Relaxed structures from a DFT study of these cases:
- interstitial O in Re2Al (I4/mmm)
- off-center O on Al's site in Re2Al (I4/mmm)
- off-center O on Re's site in Re2Al (I4/mmm)

They can include metastable forms and reference structures, such as a clean host or a free molecule. Learned potentials proposed many of the starting structures, and made any amorphous part.

A periodic cell (Al72ORe143), relaxed in r2SCAN:
216
Lattice="-8.9542 8.9542 -9.5645 -8.9542 -8.9542 -9.5645 -8.9542 8.9542 9.5645" pbc="T T T"
Al -13.443 -1.488 -14.352
Al -13.439 1.492 -14.352
Al -16.415 1.492 -14.348
Re -11.957 -2.972 -12.726
Re -14.927 0 -12.731
Re -11.944 0.002 -12.732
Re -17.908 2.985 -12.73
Re -14.927 2.985 -12.731
Re -11.944 2.983 -12.732
Re -20.893 5.967 -12.731
Re -17.909 5.967 -12.731
Re -14.923 5.97 -12.725
Re -11.957 5.957 -12.726
Re -13.438 -1.485 -11.174
Re -16.419 1.492 -11.186
Re -13.435 1.492 -11.183
Re -19.401 4.475 -11.186
Re -16.418 4.475 -11.181
Re -13.438 4.47 -11.174
Re -13.441 7.452 -11.15
Al -9.019 -6.034 -9.626
Al -11.948 -2.962 -9.553
Al -8.946 -2.962 -9.553
Al -14.929 0.006 -9.56
Al -11.94 0.007 -9.563
Al -8.953 0.007 -9.563
Al -17.912 2.981 -9.564
Al -14.929 2.978 -9.56
Al -11.94 2.978 -9.563
Al -8.953 2.978 -9.563
Al -11.948 5.947 -9.553
Al -8.946 5.947 -9.553
Al -20.887 5.964 -9.56
Al -17.915 5.964 -9.56
Al -14.937 5.956 -9.553
Al -23.856 8.946 -9.553
Al -14.946 8.946 -9.553
Al -20.886 8.953 -9.563
Al -17.915 8.953 -9.563
Re -7.475 -7.462 -7.977
Re -10.447 -4.491 -7.977
Re -7.472 -4.487 -7.964
Re -13.421 7.472 -7.964
Re -10.447 7.475 -7.977
Re -7.472 7.472 -7.964
Re -13.433 -1.487 -7.94
Re -10.447 -1.487 -7.943
Re -7.46 -1.487 -7.94
Re -16.422 1.492 -7.943
Re -13.434 1.492 -7.939
Re -10.447 1.492 -7.942
Re -7.46 1.492 -7.939
Re -19.401 4.471 -7.943
Re -16.423 4.47 -7.941
Re -13.433 4.471 -7.94
Re -10.447 4.471 -7.943
Re -7.46 4.471 -7.94
Re -22.38 7.46 -7.94
Re -19.401 7.46 -7.939
Re -16.422 7.46 -7.94
Re -22.38 10.447 -7.943
Re -19.401 10.447 -7.942
Re -16.422 10.447 -7.943
Re -10.447 10.447 -7.868
Re -8.944 -5.959 -6.396
Re -11.935 -2.995 -6.416
Re -8.958 -2.995 -6.416
Re -14.928 -0.001 -6.393
Re -11.94 0 -6.398
Re -8.953 0 -6.398
Re -17.906 2.987 -6.379
Re -14.928 2.986 -6.393
Re -11.94 2.984 -6.398
Re -8.953 2.984 -6.398
Re -20.894 5.965 -6.393
Re -17.908 5.965 -6.393
Re -14.922 5.971 -6.411
Re -11.935 5.979 -6.416
Re -8.958 5.979 -6.416
Re -11.949 8.944 -6.396
Re -8.944 8.944 -6.396
Re -23.888 8.958 -6.416
Re -20.893 8.953 -6.398
Re -17.909 8.953 -6.398
Re -14.914 8.958 -6.416
Al -10.447 -4.476 -4.784
Al -7.459 -4.474 -4.783
Al -4.489 -4.482 -4.788
Al -13.427 -1.504 -4.788
Al -10.447 -1.501 -4.788
Al -7.467 -1.504 -4.788
Al -4.47 -1.485 -4.764
Al -16.393 1.492 -4.785
Al -13.432 1.492 -4.777
Al -10.447 1.492 -4.78
Al -7.461 1.492 -4.777
Al -4.5 1.492 -4.785
Al -19.401 4.5 -4.785
Al -16.424 4.47 -4.764
Al -13.427 4.489 -4.788
Al -10.447 4.485 -4.788
Al -7.467 4.489 -4.788
Al -4.47 4.47 -4.764
Al -19.401 7.461 -4.777
Al -16.404 7.467 -4.788
Al -13.435 7.459 -4.783
Al -10.447 7.461 -4.784
Al -7.459 7.459 -4.783
Al -19.401 10.447 -4.78
Al -16.408 10.447 -4.788
Al -13.432 10.447 -4.784
Al -10.447 10.447 -4.787
Al -19.401 13.432 -4.777
Re -14.911 -0.018 -3.161
Re -11.937 -0.005 -3.168
Re -8.956 -0.005 -3.168
Re -5.982 -0.018 -3.161
Re -14.911 3.003 -3.161
Re -11.937 2.99 -3.168
Re -8.956 2.99 -3.168
Re -5.982 3.003 -3.161
Re -17.89 5.982 -3.161
Re -14.925 5.969 -3.16
Re -11.939 5.972 -3.166
Re -8.954 5.972 -3.166
Re -5.969 5.969 -3.16
Re -17.903 8.956 -3.168
Re -14.921 8.954 -3.166
Re -11.94 8.953 -3.165
Re -8.953 8.953 -3.165
Re -17.903 11.937 -3.168
Re -14.921 11.939 -3.166
Re -11.94 11.94 -3.165
Re -17.89 14.911 -3.161
Re -14.925 14.925 -3.16
Re -3.011 -0.026 -3.072
Re -17.882 3.011 -3.072
Re -3.011 3.011 -3.072
Re -13.424 -1.499 -1.609
Re -10.447 -1.496 -1.618
Re -7.469 -1.499 -1.609
Re -16.352 1.492 -1.63
Re -13.418 1.492 -1.621
Re -10.447 1.492 -1.623
Re -7.476 1.492 -1.621
Re -4.541 1.492 -1.63
Re -19.401 4.541 -1.63
Re -16.406 4.487 -1.585
Re -13.424 4.484 -1.609
Re -10.447 4.481 -1.618
Re -7.469 4.484 -1.609
Re -4.487 4.487 -1.585
Re -19.401 7.476 -1.621
Re -16.409 7.469 -1.609
Re -13.429 7.464 -1.616
Re -10.447 7.464 -1.622
Re -7.464 7.464 -1.616
Re -19.401 10.447 -1.623
Re -16.412 10.447 -1.618
Re -13.429 10.447 -1.622
Re -10.447 10.447 -1.624
Re -19.401 13.418 -1.621
Re -16.409 13.424 -1.609
Re -13.429 13.429 -1.616
Re -19.401 16.352 -1.63
Re -16.406 16.406 -1.585
Al -2.92 0.065 -0.062
Al -0.065 0.065 -0.062
Al -2.92 2.92 -0.062
Al -14.901 2.993 0.011
Al -11.932 2.986 0.002
Al -8.961 2.986 0.002
Al -5.992 2.993 0.011
Al -14.91 5.983 0.012
Al -11.932 5.975 0.004
Al -8.961 5.975 0.004
Al -5.983 5.983 0.012
Al -14.918 8.961 0.004
Al -11.935 8.958 0
Al -8.958 8.958 0
Al -14.918 11.932 0.004
Al -11.935 11.935 0
Al -14.91 14.91 0.012
Re -4.463 1.492 1.588
Re -13.426 4.479 1.625
Re -10.447 4.479 1.626
Re -7.468 4.479 1.625
Re -4.467 4.467 1.601
Re -13.425 7.469 1.624
Re -10.447 7.468 1.622
Re -7.469 7.469 1.624
Re -13.426 10.447 1.622
Re -10.447 10.447 1.619
Re -13.425 13.425 1.624
Re -14.934 2.981 3.149
Re -5.96 2.981 3.149
Re -11.939 2.986 3.166
Re -8.955 2.986 3.166
Re -2.995 2.995 3.169
Re -14.925 5.968 3.153
Re -11.94 5.974 3.172
Re -8.953 5.974 3.172
Re -5.968 5.968 3.153
Re -14.92 8.953 3.172
Re -11.942 8.952 3.185
Re -8.952 8.952 3.185
Re -14.92 11.94 3.172
Re -11.942 11.942 3.185
Re -14.925 14.925 3.153
Al -10.447 10.447 4.639
Al -7.45 4.472 4.777
Al -4.48 4.48 4.781
Al -10.447 7.439 4.779
Al -7.469 7.469 4.8
Re -8.928 8.928 6.492
O -10.447 10.447 6.498
